Relaxed structures from a DFT study of Al on Zr's site paired with one Zr vacancy in Al3Zr (I4/mmm)

They can include metastable forms and reference structures, such as a clean host or a free molecule. Learned potentials proposed many of the starting structures, and made any amorphous part.

A periodic cell (Al97Zr30), relaxed in r2SCAN:
127
Lattice="8.0032 -8.0032 0 -8.0032 -8.0032 0 0 0 -17.2244" pbc="T T T"
Zr -4 -12.001 -15.209
Zr 0.002 -12.005 -15.19
Zr -8.002 -8 -15.188
Zr -4.003 -8 -15.19
Zr 0.002 -8 -15.172
Zr 4.005 -8 -15.182
Zr -4.002 -4.001 -15.205
Zr 0.001 -3.997 -15.182
Al -2.001 -14.002 -15.07
Al -6.001 -10.003 -15.07
Al -1.991 -9.993 -15.098
Al 1.994 -9.993 -15.081
Al -6.001 -6 -15.059
Al -1.991 -6.007 -15.081
Al 1.995 -6.007 -15.075
Al -2.001 -2 -15.064
Al -0.001 -14.003 -12.923
Al -2 -12.005 -12.934
Al 2.001 -12.002 -12.921
Al -4.003 -10.002 -12.934
Al 0.003 -10.006 -12.926
Al 4.001 -10.003 -12.922
Al -6.001 -8.003 -12.923
Al -2.004 -7.999 -12.926
Al 2.005 -8.002 -12.913
Al 6.001 -8 -12.924
Al -4 -6.001 -12.921
Al -0.001 -5.997 -12.913
Al 4.004 -6.001 -12.921
Al -2.001 -4 -12.922
Al 2.001 -3.998 -12.921
Al 0.002 -2 -12.924
Al -3.993 -11.994 -10.761
Al -0.009 -11.994 -10.759
Al -8.003 -8.001 -10.782
Al -3.993 -8.01 -10.759
Al 4.001 -8.002 -10.777
Al -4.001 -4 -10.779
Al 0 -4.001 -10.777
Zr -1.999 -10.001 -10.692
Zr 2.002 -10.003 -10.655
Al -0.01 -8.011 -10.748
Zr -2.002 -6 -10.655
Zr 6.003 -6.003 -10.659
Zr -2 -1.999 -10.655
Zr 1.999 -1.999 -10.659
Zr -6.002 -6 -10.632
Zr 1.999 -6.003 -10.629
Al -0.012 -13.988 -8.602
Al 1.987 -11.99 -8.598
Al -2 -11.934 -8.557
Al -3.932 -10.002 -8.558
Al 3.998 -10.001 -8.613
Al -2.001 -8.073 -8.55
Al -5.986 -8.014 -8.602
Al 1.987 -8.014 -8.593
Al 5.999 -8 -8.617
Al -3.988 -6.015 -8.598
Al -0.012 -6.015 -8.593
Al 4.011 -5.992 -8.599
Al -2 -4.004 -8.613
Al 2.01 -3.991 -8.599
Al 0.002 -2.003 -8.617
Al -0.071 -10.003 -8.55
Zr 1.999 -14.006 -6.578
Zr 2.014 -9.999 -6.555
Zr -1.998 -5.988 -6.555
Zr 1.995 -6.007 -6.563
Zr 6.005 -6.021 -6.57
Zr -1.998 -1.996 -6.581
Zr 1.981 -1.997 -6.57
Al -3.978 -11.98 -6.471
Al -0.037 -11.965 -6.436
Al -8 -7.999 -6.436
Al -3.964 -8.038 -6.435
Al -0.036 -8.038 -6.405
Al 3.997 -7.999 -6.407
Al -4.004 -4.003 -6.442
Al 0.002 -4.005 -6.406
Al -2.014 -10.015 -6.314
Al 0.008 -14.004 -4.318
Al -2.011 -12.04 -4.311
Al 2.01 -12.005 -4.305
Al -4.039 -10.013 -4.31
Al 0.022 -10.008 -4.292
Al 3.996 -10.011 -4.291
Al -6.002 -7.994 -4.318
Al -2.006 -7.979 -4.292
Al 2.025 -7.993 -4.293
Al 6 -8 -4.305
Al -4.004 -5.991 -4.305
Al 0.009 -5.977 -4.293
Al 3.991 -5.996 -4.304
Al -2.009 -4.006 -4.291
Al 2.006 -4.011 -4.304
Al 0.002 -2.002 -4.305
Al -1.9 -9.902 -2.165
Al 1.914 -9.909 -2.154
Al -1.907 -6.088 -2.154
Al -5.998 -5.996 -2.178
Al 5.997 -5.998 -2.183
Al -2.005 -2.004 -2.179
Al 2.003 -2.005 -2.182
Zr -3.999 -12.001 -2.059
Zr -0.001 -12 -2.062
Zr -3.998 -8.003 -2.062
Al 1.907 -6.094 -2.139
Zr 4.004 -8.004 -2.042
Zr -4.001 -3.999 -2.042
Zr -0.002 -3.998 -2.042
Zr -0.001 0 -2.032
Al 0.003 -9.945 -0.052
Al -1.943 -7.999 -0.052
Al -0.003 -13.998 -0.003
Al -1.992 -11.988 -0.025
Al 1.992 -11.985 -0.02
Al -3.986 -9.994 -0.025
Al 3.987 -9.993 -0.014
Al -5.997 -8.005 -0.003
Al 1.949 -8.001 -0.043
Al 6 -8.001 0.001
Al 0.001 -6.053 -0.043
Al -3.983 -6.01 -0.02
Al 3.992 -6.007 -0.018
Al -1.991 -4.014 -0.014
Al 1.995 -4.01 -0.018
Al 0.001 -2.002 0.002

A periodic cell (Al97Zr30), relaxed in r2SCAN:
127
Lattice="8.0032 -8.0032 0 -8.0032 -8.0032 0 0 0 -17.2244" pbc="T T T"
Zr 0.001 -12.004 -15.197
Zr -8.003 -8.001 -15.191
Zr -4.003 -8.001 -15.197
Zr 0.001 -8.001 -15.193
Zr 4.001 -8.001 -15.187
Zr -4.002 -4.001 -15.191
Zr 0.001 -4.001 -15.187
Zr 4 -4.001 -15.193
Al -2.001 -10.003 -15.066
Al 2.001 -10.003 -15.056
Al -6.003 -6.001 -15.058
Al -2.001 -6.001 -15.056
Al 6.002 -6.002 -15.056
Al 2 -1.999 -15.056
Al 2.001 -6.001 -15.037
Al -2.001 -1.999 -15.046
Al -0.005 -14.005 -12.918
Al -2.002 -12.007 -12.924
Al 2.001 -11.998 -12.918
Al -4.005 -10.003 -12.924
Al 0.003 -10.002 -12.924
Al 4.001 -10.002 -12.91
Al -6.003 -8.007 -12.918
Al -2 -7.998 -12.924
Al 2.001 -8.004 -12.907
Al 6.002 -8.001 -12.91
Al -3.997 -6.001 -12.918
Al -0.003 -6.001 -12.907
Al 4.004 -6.002 -12.907
Al -2.001 -4.001 -12.91
Al 2 -3.998 -12.907
Al 0 -2 -12.91
Al 0.008 -15.997 -10.751
Al 4.002 -8.002 -10.765
Al -4.01 -4.008 -10.752
Al -0.001 -4 -10.765
Zr 2.001 -14.004 -10.654
Al -3.991 -11.993 -10.747
Al -0.001 -12.003 -10.736
Zr -2.001 -10.003 -10.686
Zr 2.003 -10 -10.668
Al -4.001 -8.003 -10.736
Al -0.011 -8.013 -10.747
Zr -1.998 -5.998 -10.668
Zr 6 -6.004 -10.668
Zr 1.998 -2.002 -10.668
Zr 2.001 -6.001 -10.632
Zr -2.001 -1.999 -10.638
Al 0.039 -13.993 -8.571
Al 1.989 -12.043 -8.571
Al -1.996 -11.944 -8.564
Al -3.943 -9.997 -8.564
Al -0.06 -10.008 -8.563
Al 3.99 -10.017 -8.604
Al -2.007 -8.061 -8.564
Al -5.991 -7.963 -8.571
Al 1.986 -8.017 -8.607
Al 6.017 -7.99 -8.604
Al -4.041 -6.013 -8.571
Al -0.015 -6.015 -8.607
Al 4.016 -5.987 -8.607
Al -2.016 -4.012 -8.604
Al 2.015 -3.985 -8.607
Al 0.011 -1.985 -8.604
Zr 2.012 -9.999 -6.562
Zr 6.002 -10.003 -6.573
Zr -1.998 -5.99 -6.562
Zr 2 -6.001 -6.577
Zr 5.999 -6.013 -6.562
Zr 1.989 -2.003 -6.562
Al 0.106 -15.899 -6.468
Al 0.061 -12.065 -6.476
Al -3.969 -11.971 -6.46
Al -0.035 -8.037 -6.46
Al -4.065 -7.938 -6.476
Al -4.108 -4.107 -6.468
Al 4.004 -8.005 -6.432
Al -0.003 -3.997 -6.432
Al -2.005 -10.003 -6.337
Al -0.01 -14.006 -4.33
Al -2 -12.033 -4.316
Al 2.002 -11.993 -4.33
Al -4.032 -10.001 -4.316
Al 0.028 -10.005 -4.317
Al 4.007 -10.007 -4.311
Al -6.004 -8.012 -4.329
Al -2.004 -7.973 -4.316
Al 2.004 -7.998 -4.309
Al 6.006 -8.007 -4.311
Al -3.992 -5.999 -4.329
Al 0.004 -5.997 -4.309
Al 3.997 -6.005 -4.309
Al -2.005 -3.995 -4.311
Al 1.996 -4.005 -4.309
Al -0.006 -1.996 -4.311
Al 2.001 -14.004 -2.222
Al -2.001 -10.003 -2.172
Al 2.004 -10.005 -2.205
Al 6.002 -10.003 -2.169
Al -2.003 -5.997 -2.204
Al 2.001 -6.001 -2.17
Al 6.004 -6.005 -2.204
Al 1.997 -1.997 -2.204
Zr 0.002 -12.006 -2.07
Zr -4.004 -7.999 -2.069
Zr 0.001 -8.001 -2.051
Zr 4 -4.001 -2.051
Zr -8.001 -8 -2.049
Zr 4 -8 -2.031
Zr -4.004 -4.003 -2.049
Zr 0.001 -4.002 -2.031
Al -0.002 -14.003 -0.013
Al -1.999 -12.005 -0.014
Al 1.999 -12.002 -0.013
Al -4.003 -10.001 -0.014
Al 0.001 -10.004 -0.014
Al 3.999 -10.004 -0.004
Al -6.002 -8.004 -0.013
Al -2.003 -8.001 -0.014
Al 2 -8.009 -0.004
Al 6.003 -7.999 -0.004
Al -4 -6.002 -0.013
Al -0.008 -6.002 -0.004
Al 4.009 -6 -0.004
Al -2.002 -4.003 -0.004
Al 2.001 -3.993 -0.004
Al 0.002 -1.999 -0.004

A periodic cell (Al97Zr30), relaxed in r2SCAN:
127
Lattice="8.0032 -8.0032 0 -8.0032 -8.0032 0 0 0 -17.2244" pbc="T T T"
Zr -0.001 -12.006 -15.197
Zr 3.999 -12.005 -15.19
Zr -4.005 -8.001 -15.191
Zr -0.001 -8.001 -15.197
Zr 3.999 -8.001 -15.19
Zr 8.002 -8.002 -15.186
Zr -0.001 -4.001 -15.186
Zr 3.999 -4.002 -15.191
Al -2.002 -10.003 -15.074
Al 1.998 -10.003 -15.068
Al 1.999 -14.006 -15.044
Al 6.001 -10.003 -15.049
Al -2.003 -6.001 -15.049
Al 1.999 -6.001 -15.044
Al 6.001 -6.002 -15.049
Al 1.999 -2 -15.048
Al -0.003 -14.005 -12.907
Al -2.005 -12.005 -12.925
Al 2.001 -12.006 -12.918
Al -4.003 -10.003 -12.921
Al -0.005 -10.003 -12.936
Al 4.002 -10.003 -12.919
Al -6.006 -8.001 -12.905
Al -2.005 -8.001 -12.925
Al 2 -8 -12.918
Al 6.001 -8.001 -12.908
Al -4.003 -6.001 -12.905
Al -0.003 -6.001 -12.907
Al 4 -6.002 -12.905
Al -2.002 -4.002 -12.908
Al 1.998 -4.002 -12.905
Al -0.002 -2 -12.907
Al 8.001 -8 -10.762
Al -0.002 -4.003 -10.762
Al -3.996 -11.997 -10.745
Al -0.003 -11.984 -10.748
Al 3.994 -11.997 -10.748
Zr -2.01 -10.003 -10.71
Zr 2.005 -10.003 -10.688
Al -3.996 -8.009 -10.745
Al -0.003 -8.023 -10.748
Al 3.994 -8.009 -10.748
Zr -1.999 -2 -10.659
Zr 1.999 -2 -10.657
Zr -2.002 -14.003 -10.639
Zr 1.997 -14.003 -10.634
Zr -2.002 -6.003 -10.639
Zr 1.996 -6.003 -10.634
Al -0.005 -13.98 -8.587
Al 1.983 -11.923 -8.553
Al -3.926 -10.003 -8.555
Al -0.017 -10.003 -8.57
Al 3.945 -10.003 -8.578
Al 1.983 -8.083 -8.553
Al -5.991 -8.012 -8.605
Al 5.987 -8.008 -8.602
Al -4 -6 -8.592
Al -0.005 -6.027 -8.587
Al 4.003 -6.003 -8.592
Al -2.016 -3.995 -8.602
Al 2.013 -3.991 -8.605
Al -0.004 -2 -8.62
Al -1.982 -11.919 -8.549
Al -1.982 -8.088 -8.549
Zr -5.997 -6.007 -6.569
Zr -2.007 -5.989 -6.56
Zr 2.006 -5.996 -6.569
Zr 5.997 -6.014 -6.56
Zr -1.994 -2 -6.567
Zr 1.967 -2 -6.569
Al -3.949 -11.947 -6.465
Al 0.068 -11.912 -6.485
Al 3.902 -11.909 -6.47
Al -3.949 -8.059 -6.466
Al 0.068 -8.094 -6.485
Al 3.902 -8.097 -6.469
Al -0.006 -15.995 -6.428
Al -0.006 -4.012 -6.429
Al -1.897 -10.004 -6.336
Al -0.001 -14.01 -4.316
Al -1.991 -12.049 -4.318
Al 1.999 -12.028 -4.336
Al -4.018 -10.003 -4.33
Al 0.04 -10.003 -4.332
Al 4.013 -10.003 -4.326
Al -6.003 -7.996 -4.312
Al -1.991 -7.958 -4.319
Al 1.999 -7.978 -4.336
Al 5.995 -7.993 -4.309
Al -4.001 -5.999 -4.324
Al -0.001 -5.997 -4.316
Al 4.002 -6.004 -4.324
Al -2.008 -4.01 -4.309
Al 2 -4.007 -4.312
Al -0.003 -2 -4.295
Al 2.001 -14.004 -2.198
Al -1.997 -10.003 -2.208
Al 2.004 -10.003 -2.222
Al 5.998 -10.003 -2.2
Al -2.004 -5.997 -2.173
Al 2.001 -6.002 -2.198
Al 6 -6.006 -2.173
Al 1.997 -2 -2.182
Zr -4.002 -11.998 -2.054
Zr 0.001 -12.001 -2.065
Zr -4.002 -8.009 -2.054
Zr 0.001 -8.006 -2.065
Zr 3.996 -11.999 -2.05
Zr 3.996 -8.007 -2.05
Zr 0 -3.998 -2.031
Zr -0.001 -0.002 -2.031
Al -0.003 -14.004 -0.007
Al -2.002 -12.001 -0.013
Al 1.998 -12 -0.013
Al -3.999 -10.003 -0.011
Al -0.002 -10.003 -0.015
Al 3.999 -10.003 -0.01
Al -6.002 -8.004 -0.005
Al -2.002 -8.005 -0.013
Al 1.998 -8.007 -0.013
Al 5.999 -8.004 -0.004
Al -4.002 -6.002 -0.009
Al -0.004 -6.002 -0.007
Al 4.002 -6.001 -0.009
Al -2.004 -3.999 -0.004
Al 2.002 -3.999 -0.005
Al -0.004 -2 0

A periodic cell (Al97Zr30), relaxed in r2SCAN:
127
Lattice="8.0032 -8.0032 0 -8.0032 -8.0032 0 0 0 -17.2244" pbc="T T T"
Zr -3.996 -11.999 -15.173
Zr -0.004 -11.999 -15.173
Zr -3.996 -8.008 -15.173
Zr -0.004 -8.008 -15.174
Zr 4.004 -8.004 -15.192
Zr -3.999 -4 -15.192
Zr -0.001 -4 -15.192
Zr -0.001 -0.001 -15.192
Al -2 -2 -15.052
Al -2 -14.002 -15.026
Al -5.998 -10.004 -15.026
Al -2 -10.004 -14.993
Al 1.998 -10.004 -15.026
Al -6.002 -6.002 -15.049
Al -2 -6.005 -15.027
Al 2.002 -6.002 -15.049
Al 0.008 -14 -12.904
Al -2 -12.021 -12.892
Al 1.997 -12.011 -12.904
Al -4.017 -10.004 -12.892
Al 0.017 -10.004 -12.892
Al 3.998 -10.004 -12.92
Al -5.997 -7.996 -12.904
Al -2 -7.986 -12.892
Al 1.997 -7.996 -12.904
Al 6.003 -7.998 -12.92
Al -4.007 -6.007 -12.904
Al 0.008 -6.007 -12.904
Al 3.996 -5.997 -12.904
Al -2 -4.005 -12.92
Al 2.007 -4.008 -12.904
Al 0.005 -2 -12.92
Al -7.997 -7.997 -10.785
Al 3.997 -7.997 -10.785
Al -4.006 -4.007 -10.785
Al 0.007 -4.007 -10.786
Al -3.881 -11.885 -10.719
Al -0.119 -11.884 -10.719
Zr 2.009 -10.004 -10.664
Al -3.881 -8.123 -10.719
Al -0.119 -8.123 -10.718
Zr -2 -5.996 -10.664
Zr 6.003 -6.008 -10.664
Zr -2 -2 -10.653
Zr 1.996 -2 -10.664
Zr -6.001 -6.002 -10.637
Zr 2.002 -6.002 -10.637
Al -0.016 -13.988 -8.618
Al 1.985 -11.987 -8.618
Al -2 -11.926 -8.592
Al -3.922 -10.004 -8.593
Al -0.078 -10.004 -8.592
Al 4 -10.004 -8.616
Al -2 -8.081 -8.591
Al -5.984 -8.02 -8.618
Al 1.984 -8.021 -8.618
Al 6.003 -8 -8.616
Al -3.983 -6.019 -8.618
Al -0.017 -6.019 -8.618
Al 4.02 -5.985 -8.618
Al -2 -4.004 -8.616
Al 2.019 -3.984 -8.618
Al 0.003 -2 -8.616
Zr 2.022 -10.004 -6.56
Zr -6.002 -6.002 -6.595
Zr -2 -5.982 -6.56
Zr 2.001 -6.002 -6.595
Zr 6.003 -6.021 -6.56
Zr -2 -2 -6.577
Zr 1.983 -2 -6.561
Al -3.968 -11.972 -6.493
Al -0.033 -11.97 -6.494
Al -8 -8.001 -6.451
Al -3.967 -8.035 -6.494
Al -0.034 -8.038 -6.494
Al 4 -8.001 -6.451
Al -4.003 -4.003 -6.452
Al 0.003 -4.003 -6.451
Al -2.004 -10.005 -6.41
Al 0.008 -14.008 -4.323
Al -2 -12.037 -4.328
Al 2.005 -12.011 -4.323
Al -4.033 -10.004 -4.328
Al 0.032 -10.004 -4.329
Al 4 -10.004 -4.312
Al -6.005 -7.996 -4.322
Al -2 -7.971 -4.329
Al 2.005 -7.996 -4.323
Al 6.003 -8 -4.312
Al -4.007 -5.999 -4.322
Al 0.008 -5.999 -4.323
Al 3.996 -6.005 -4.322
Al -2 -4.004 -4.312
Al 1.998 -4.008 -4.322
Al 0.004 -2 -4.312
Al -2 -10.004 -2.174
Al 2.003 -10.004 -2.177
Al -6.002 -6.002 -2.173
Al -2 -6.001 -2.176
Al 2.002 -6.002 -2.173
Al 6.003 -6.003 -2.176
Al -2 -2 -2.178
Al 2.001 -2 -2.175
Zr -3.997 -12.001 -2.063
Zr -0.003 -12.001 -2.063
Zr -3.997 -8.006 -2.063
Zr -0.003 -8.007 -2.063
Zr 4.003 -8.003 -2.04
Zr -4 -4.001 -2.04
Zr 0.001 -4.001 -2.04
Zr 0.001 0 -2.04
Al -0.004 -14 -0.002
Al -2 -12.003 -0.001
Al 1.997 -11.999 -0.002
Al -3.999 -10.004 -0.001
Al -0.001 -10.004 -0.001
Al 3.996 -10.004 -0.002
Al -5.997 -8.008 -0.002
Al -2 -8.004 -0.001
Al 1.997 -8.008 -0.002
Al 6.003 -7.996 -0.002
Al -3.996 -6.007 -0.002
Al -0.004 -6.007 -0.002
Al 4.007 -5.997 -0.002
Al -2 -4.008 -0.002
Al 2.007 -3.996 -0.002
Al 0.007 -2 -0.002

A periodic cell (Al97Zr30), relaxed in r2SCAN:
127
Lattice="8.0032 -8.0032 0 -8.0032 -8.0032 0 0 0 -17.2244" pbc="T T T"
Al -0.013 -14.013 -17.223
Al -6.01 -8.015 -17.223
Al 5.989 -8.011 -17.219
Al -0.008 -2.014 -17.219
Zr -0.011 -12.017 -15.18
Zr -4.015 -8.014 -15.18
Zr 3.991 -8.014 -15.177
Zr -4.014 -4.013 -15.204
Zr -0.012 -4.011 -15.177
Zr 3.991 -4.011 -15.206
Zr -0.012 -0.011 -15.18
Al -2.003 -10.006 -15.087
Al 1.98 -10.006 -15.076
Zr -0.014 -8.016 -15.144
Al -6.015 -6.014 -15.056
Al -2.004 -6.023 -15.076
Al 1.98 -6.023 -15.075
Al 5.99 -6.013 -15.059
Al -2.013 -2.012 -15.054
Al 1.989 -2.012 -15.059
Al -0.012 -14.017 -12.914
Al -2.013 -12.02 -12.923
Al 1.987 -12.016 -12.915
Al -4.018 -10.015 -12.923
Al -0.009 -10.018 -12.909
Al 3.988 -10.014 -12.913
Al -6.014 -8.014 -12.914
Al -2.016 -8.011 -12.909
Al 1.99 -8.015 -12.901
Al 5.988 -8.013 -12.911
Al -4.014 -6.015 -12.915
Al -0.013 -6.012 -12.901
Al 3.989 -6.016 -12.915
Al -2.012 -4.014 -12.913
Al 1.986 -4.013 -12.915
Al -0.011 -2.014 -12.911
Al -0.022 -12.01 -10.755
Al -4.007 -8.024 -10.755
Al 3.987 -8.014 -10.766
Al -4.015 -4.014 -10.777
Al -0.012 -4.015 -10.766
Al 3.995 -4.007 -10.76
Al -0.012 -0.011 -10.772
Zr -2.015 -10.017 -10.663
Al -0.022 -8.024 -10.737
Zr 5.989 -6.017 -10.654
Zr 1.985 -2.014 -10.654
Zr 1.99 -10.017 -10.646
Zr -6.014 -6.013 -10.631
Zr -2.015 -6.012 -10.646
Zr 1.987 -6.016 -10.626
Zr -2.015 -2.014 -10.648
Al -0.021 -14.003 -8.597
Al -2.014 -11.964 -8.568
Al 1.97 -12.007 -8.592
Al -3.962 -10.017 -8.568
Al -0.07 -10.018 -8.559
Al 3.984 -10.012 -8.608
Al -2.016 -8.072 -8.559
Al -6 -8.024 -8.597
Al 1.973 -8.023 -8.586
Al 5.989 -8.012 -8.613
Al -4.005 -6.032 -8.592
Al -0.021 -6.029 -8.586
Al 3.995 -6.004 -8.593
Al -2.01 -4.019 -8.608
Al 1.998 -4.007 -8.593
Al -0.01 -2.013 -8.613
Zr -6.015 -6.014 -6.569
Zr 1.986 -6.017 -6.552
Zr 5.992 -6.016 -6.57
Zr -2.012 -2.011 -6.579
Zr 1.986 -2.01 -6.57
Al -3.921 -11.923 -6.472
Al -0.106 -11.93 -6.457
Zr 1.985 -10.014 -6.549
Al -3.927 -8.109 -6.457
Zr -2.012 -6.017 -6.549
Al -0.113 -8.115 -6.447
Al 3.987 -8.009 -6.428
Al -4.018 -4.018 -6.433
Al -0.007 -4.015 -6.428
Al -0.008 -0.007 -6.432
Al -0.004 -14.011 -4.32
Al -2.022 -12.04 -4.319
Al 1.991 -12.026 -4.306
Al -4.038 -10.025 -4.319
Al -0.007 -10.038 -4.32
Al 3.99 -10.023 -4.293
Al -6.009 -8.006 -4.32
Al -2.035 -8.01 -4.32
Al 2.025 -8.004 -4.3
Al 5.988 -8.012 -4.306
Al -4.023 -6.012 -4.306
Al -0.002 -5.977 -4.301
Al 3.984 -6.003 -4.307
Al -2.02 -4.013 -4.293
Al 1.999 -4.019 -4.307
Al -0.009 -2.014 -4.306
Al -0.001 -8.003 -2.297
Al -1.978 -9.98 -2.206
Al 1.951 -9.979 -2.176
Al -1.976 -6.052 -2.176
Al -6.012 -6.011 -2.169
Al 5.988 -6.008 -2.205
Al -2.016 -2.015 -2.175
Al 1.994 -2.014 -2.205
Zr -0.015 -12.029 -2.057
Zr -4.027 -8.018 -2.057
Al 1.965 -6.038 -2.141
Zr 4.009 -8.016 -2.041
Zr -4.012 -4.011 -2.034
Zr -0.014 -3.993 -2.041
Zr 3.996 -4.007 -2.049
Zr -0.015 -0.014 -2.031
Al -0.012 -9.944 -0.061
Al -1.942 -8.014 -0.061
Al 1.919 -8.015 -0.054
Al -0.013 -6.083 -0.054
Al -2.001 -12.002 -0.018
Al 1.975 -12.002 -0.013
Al -4 -10.003 -0.018
Al 3.973 -10.003 -0.009
Al -3.999 -6.027 -0.013
Al 3.98 -6.022 -0.012
Al -2.001 -4.029 -0.009
Al 1.98 -4.022 -0.012

A periodic cell (Al97Zr30), relaxed in r2SCAN:
127
Lattice="8.0032 -8.0032 0 -8.0032 -8.0032 0 0 0 -17.2244" pbc="T T T"
Al -0.011 -14.002 -17.22
Al -6.008 -8.002 -17.216
Al 5.996 -8.002 -17.22
Al -0.011 -2.002 -17.22
Zr -0.004 -12.007 -15.19
Zr 3.996 -11.998 -15.212
Zr -4.01 -8.002 -15.196
Zr -0.004 -8.002 -15.183
Zr 4 -8.002 -15.184
Zr 8 -8.002 -15.182
Zr -0.004 -3.997 -15.19
Zr 3.996 -4.006 -15.213
Al -1.998 -9.998 -15.086
Al 1.988 -9.993 -15.072
Al 5.998 -10.001 -15.058
Al -1.998 -6.007 -15.086
Al 1.988 -6.012 -15.071
Al 5.998 -6.004 -15.058
Al 1.996 -2.002 -15.05
Al 1.996 -14.002 -15.05
Al -2.011 -8.002 -12.952
Al 0.001 -14.004 -12.924
Al -2.005 -12.009 -12.938
Al 2 -11.998 -12.925
Al -4.008 -10.011 -12.942
Al 0.003 -10.008 -12.933
Al 3.997 -10.001 -12.922
Al -6.005 -8.002 -12.928
Al 2.002 -8.002 -12.917
Al 6.001 -8.002 -12.922
Al -4.007 -5.993 -12.942
Al 0.003 -5.996 -12.933
Al 3.997 -6.004 -12.922
Al -2.005 -3.995 -12.938
Al 2 -4.006 -12.925
Al 0 -2 -12.924
Al 0 -11.994 -10.77
Al 4.005 -11.999 -10.775
Al -7.993 -8.002 -10.775
Al -3.98 -8.002 -10.784
Al -0.024 -8.002 -10.779
Al 4.002 -8.002 -10.786
Al 0 -4.01 -10.769
Al 4.005 -4.005 -10.775
Zr -1.995 -14.008 -10.659
Zr -2.005 -10.024 -10.738
Zr -2.005 -5.98 -10.738
Zr -1.995 -1.996 -10.659
Zr 2.004 -13.999 -10.649
Zr 2.002 -9.996 -10.649
Zr 2.002 -6.008 -10.649
Zr 2.004 -2.005 -10.649
Al 0.018 -13.995 -8.61
Al 2 -11.995 -8.608
Al -1.978 -11.94 -8.597
Al -3.91 -9.988 -8.609
Al 4.015 -9.996 -8.618
Al -5.948 -8.002 -8.615
Al -1.999 -8.002 -8.648
Al 1.896 -8.002 -8.557
Al 6.022 -8.002 -8.619
Al -3.91 -6.016 -8.609
Al 4.015 -6.008 -8.618
Al -1.978 -4.064 -8.597
Al 2 -4.009 -8.608
Al 0.018 -2.009 -8.61
Al -0.102 -9.96 -8.545
Al -0.103 -6.044 -8.545
Zr -1.966 -14.015 -6.576
Zr -5.959 -9.987 -6.571
Zr 2.055 -10.025 -6.559
Zr -5.959 -6.017 -6.571
Zr 2.055 -5.979 -6.559
Zr -1.966 -1.989 -6.576
Al -3.989 -12.015 -6.504
Al -3.819 -8.002 -6.484
Al -3.989 -3.989 -6.504
Al -0.005 -11.95 -6.445
Al -7.96 -8.002 -6.433
Al 4.017 -8.002 -6.412
Al -0.004 -4.054 -6.446
Al -2.144 -10.135 -6.262
Zr -0.323 -8.002 -6.303
Al -2.143 -5.868 -6.263
Al 0.023 -14.008 -4.309
Al -2.019 -12.066 -4.26
Al 2.012 -12.001 -4.302
Al 0.001 -10.051 -4.251
Al 3.998 -10.005 -4.295
Al -5.989 -8.002 -4.306
Al 2.024 -8.002 -4.325
Al 6.017 -8.002 -4.302
Al 0.001 -5.953 -4.251
Al 3.998 -5.998 -4.295
Al 2.013 -4.003 -4.302
Al -2.019 -3.938 -4.26
Al 0.023 -1.996 -4.309
Al -4.074 -10.041 -4.239
Al -4.074 -5.963 -4.239
Al -2.076 -8.002 -4.134
Al 1.991 -13.992 -2.158
Al 5.994 -9.995 -2.163
Al 5.994 -6.009 -2.163
Al 1.991 -2.012 -2.158
Zr -0.008 -11.999 -2.057
Al -1.943 -9.947 -2.114
Al 1.911 -9.916 -2.141
Zr 3.986 -8.002 -2.054
Al -1.943 -6.057 -2.113
Al 1.912 -6.088 -2.141
Zr -0.008 -4.005 -2.057
Zr 3.987 -11.985 -2.029
Zr -4.012 -8.002 -2.043
Zr 8 -8.002 -2.024
Zr 3.987 -4.019 -2.029
Al -1.998 -11.998 -0.014
Al 1.982 -11.981 -0.015
Al -3.995 -10.001 -0.013
Al -0.006 -9.951 -0.046
Al 3.981 -9.986 -0.014
Al -1.954 -8.002 -0.045
Al 1.941 -8.002 -0.045
Al -0.006 -6.054 -0.046
Al -3.995 -6.003 -0.013
Al 3.981 -6.018 -0.014
Al -1.998 -4.006 -0.014
Al 1.982 -4.024 -0.015
